Relaxed crystal structures

CuPd4O5 (C2/c), relaxed in r2SCAN+U:
{"group": "C2/c", "cell": {"a": 16.716, "b": 4.272, "c": 6.803, "beta": 90.75}, "sites": [["Cu", "4a", 0, 0, 0], ["Pd", "8f", 0.0977, 0.4948, 0.1985], ["Pd", "8f", 0.1993, -0.0015, 0.3998], ["O", "4e", 0, 0.2342, 0.25], ["O", "8f", 0.0965, 0.2431, 0.9489], ["O", "8f", 0.1987, 0.7457, 0.1493]]}

CuNi3O4 (I4/mmm), relaxed in r2SCAN+U:
{"group": "I4/mmm", "cell": {"a": 4.13, "c": 8.656}, "sites": [["Cu", "2a", 0, 0, 0], ["Ni", "2b", 0, 0, 0.5], ["Ni", "4d", 0, 0.5, 0.25], ["O", "4c", 0, 0.5, 0], ["O", "4e", 0, 0, 0.2607]]}
